Relaxed structures: Pnma LaBO3(101) on Pna21 CdP2(010)

1 cell of LaBO3(101) on 1 of CdP2(010), with [010] along [001]; the film is strained by +1.2% and −1.6% in the plane and +0.4% along its normal. The learned potential PET-MAD placed the film on the substrate, for up to three pairs of terminations. DFT then relaxed up to 6 Å on each side of the interface, with the rest of the substrate held and the rest of the film rigid, and the same atoms of each slab alone.

The interface (16 B, 14 Cd, 16 La, 48 O and 28 P atoms), relaxed in r2SCAN+rVV10:
122
Lattice="5.1701 0 0 0 9.9192 0 0 0 51.84" pbc="T T F"
Cd 5.036 1.208 6.675
P 3.156 9.587 7.098
P 1.864 1.167 8.157
P 4.423 8.567 8.556
Cd 2.388 3.349 9.323
P 0.7 9.915 9.6
P 0.666 5.179 9.718
Cd 2.645 8.373 10.428
P 4.42 3.811 10.769
P 1.766 6.155 11.324
Cd 5.155 1.514 11.578
P 3.342 4.927 12.285
P 3.357 9.857 12.499
Cd 0.003 6.48 13.184
P 1.79 1.186 13.407
P 4.375 8.733 14.042
Cd 2.588 3.439 14.266
P 0.772 0.062 14.951
P 0.772 5.022 15.2
Cd 2.588 8.398 15.885
P 4.375 3.774 16.108
P 1.79 6.145 16.744
Cd 0.003 1.521 16.967
P 3.357 4.897 17.652
P 3.357 9.857 17.901
Cd 0.003 6.48 18.586
P 1.79 1.186 18.81
P 4.375 8.733 19.445
Cd 2.588 3.439 19.668
P 0.743 0.088 20.363
P 0.753 5 20.593
Cd 2.548 8.42 21.236
P 4.34 3.767 21.548
P 1.862 6.11 22.094
Cd 0.017 1.546 22.439
P 3.219 0.024 23.213
P 3.26 4.74 23.18
Cd 4.961 6.643 23.418
P 1.793 1.345 24.297
P 4.281 8.719 24.651
P 0.605 0.123 25.635
Cd 2.338 8.378 26.296
O 3.445 3.213 27.23
O 0.996 3.28 27.245
B 2.237 3.772 27.528
La 4.78 5.258 27.505
O 0.818 7.427 27.912
O 3.626 7.539 27.962
La 4.836 1.541 28.199
O 2.278 4.997 28.201
B 4.848 8.102 28.284
O 2.297 0.797 28.845
O 4.903 9.183 29.114
B 2.26 1.827 29.741
O 4.829 5.069 29.837
La 2.222 8.497 29.834
O 1.061 2.377 30.146
O 3.423 2.422 30.177
B 4.821 6.237 30.566
La 2.235 4.645 30.655
O 0.833 6.783 30.994
O 3.631 6.778 30.98
O 1.041 9.704 31.834
O 3.415 9.706 31.821
La 4.819 1.918 32.155
B 2.229 0.332 32.262
O 0.837 4.174 32.665
O 3.627 4.176 32.663
O 2.229 1.472 33.009
La 4.817 8.009 32.967
B 4.817 4.747 33.061
O 2.231 7.413 33.625
O 4.818 5.78 33.954
B 2.232 8.445 34.518
O 4.814 1.803 34.569
La 2.232 5.18 34.613
O 1.042 9.016 34.915
O 3.423 9.015 34.917
B 4.816 2.935 35.325
La 2.231 1.349 35.426
O 0.836 3.476 35.763
O 3.627 3.479 35.763
O 1.042 6.419 36.581
O 3.422 6.423 36.583
La 4.816 8.547 36.919
B 2.231 6.964 37.02
O 0.837 0.881 37.431
O 3.627 0.883 37.429
La 4.817 4.715 37.732
B 4.817 1.454 37.827
O 2.229 8.098 37.775
O 2.231 4.12 38.391
O 4.818 2.486 38.719
B 2.232 5.152 39.284
O 4.814 8.428 39.334
La 2.232 1.887 39.378
O 1.042 5.723 39.681
O 3.423 5.721 39.682
B 4.816 9.561 40.09
La 2.233 8.004 40.176
O 0.835 0.177 40.535
O 3.628 0.181 40.534
O 1.047 3.092 41.343
O 3.42 3.096 41.341
B 2.233 3.642 41.748
La 4.819 5.228 41.651
O 0.834 7.495 42.201
O 3.635 7.5 42.195
O 2.232 4.84 42.436
B 4.819 8.066 42.62
La 4.817 1.439 42.668
O 2.233 0.69 43.385
O 4.82 9.071 43.54
B 2.233 1.878 44.091
O 4.817 5.066 44.065
La 2.232 8.343 44.064
O 1.056 2.521 44.358
O 3.412 2.52 44.356
La 2.233 4.649 44.718
B 4.816 6.225 44.843
O 0.87 6.727 45.198
O 3.591 6.726 45.192

The strained slab of Pnma LaBO3(101) alone (16 B, 16 La and 48 O atoms), relaxed in r2SCAN+rVV10:
80
Lattice="5.1701 0 0 0 9.9192 0 0 0 32" pbc="T T F"
O 0.988 3.183 6.977
O 3.436 3.176 6.972
B 2.214 3.683 7.323
La 4.794 5.265 7.437
O 0.802 7.385 7.795
O 3.621 7.396 7.787
La 4.798 1.564 8.111
O 2.219 4.852 8.084
B 4.798 8.028 8.071
O 2.215 0.837 8.633
O 4.802 9.215 8.777
La 2.212 8.462 9.495
B 2.214 1.842 9.556
O 4.8 5.05 9.733
O 1.029 2.405 9.979
O 3.399 2.406 9.979
B 4.799 6.251 10.416
La 2.214 4.67 10.516
O 0.817 6.802 10.814
O 3.611 6.804 10.809
O 1.022 9.721 11.63
O 3.406 9.722 11.631
La 4.799 1.903 12.004
B 2.213 0.337 12.062
O 0.82 4.178 12.491
O 3.61 4.18 12.489
O 2.212 1.477 12.835
La 4.8 8.013 12.793
B 4.8 4.751 12.887
O 2.214 7.418 13.451
O 4.801 5.784 13.78
B 2.215 8.449 14.344
O 4.797 1.807 14.395
La 2.215 5.185 14.438
O 1.025 9.021 14.741
O 3.406 9.019 14.743
B 4.799 2.94 15.15
La 2.214 1.353 15.252
O 0.819 3.481 15.589
O 3.61 3.483 15.588
O 1.025 6.423 16.407
O 3.405 6.427 16.409
La 4.799 8.552 16.745
B 2.214 6.968 16.845
O 0.82 0.885 17.256
O 3.61 0.887 17.254
La 4.8 4.72 17.558
O 2.212 8.103 17.6
B 4.8 1.458 17.652
O 2.214 4.124 18.217
O 4.801 2.491 18.545
B 2.215 5.156 19.11
La 2.215 1.891 19.204
O 4.797 8.433 19.16
O 1.025 5.727 19.507
O 3.406 5.726 19.508
B 4.799 9.566 19.916
La 2.216 8.008 20.002
O 0.818 0.182 20.361
O 3.611 0.185 20.36
O 1.03 3.096 21.169
O 3.403 3.1 21.167
La 4.802 5.232 21.477
B 2.216 3.646 21.574
O 0.817 7.5 22.026
O 3.618 7.505 22.021
O 2.215 4.845 22.262
B 4.802 8.07 22.446
La 4.8 1.443 22.493
O 2.216 0.695 23.211
O 4.803 9.075 23.365
B 2.216 1.882 23.916
O 4.8 5.07 23.89
La 2.215 8.347 23.89
O 1.039 2.525 24.184
O 3.395 2.524 24.182
La 2.216 4.653 24.544
B 4.799 6.23 24.669
O 0.853 6.731 25.023
O 3.574 6.731 25.018
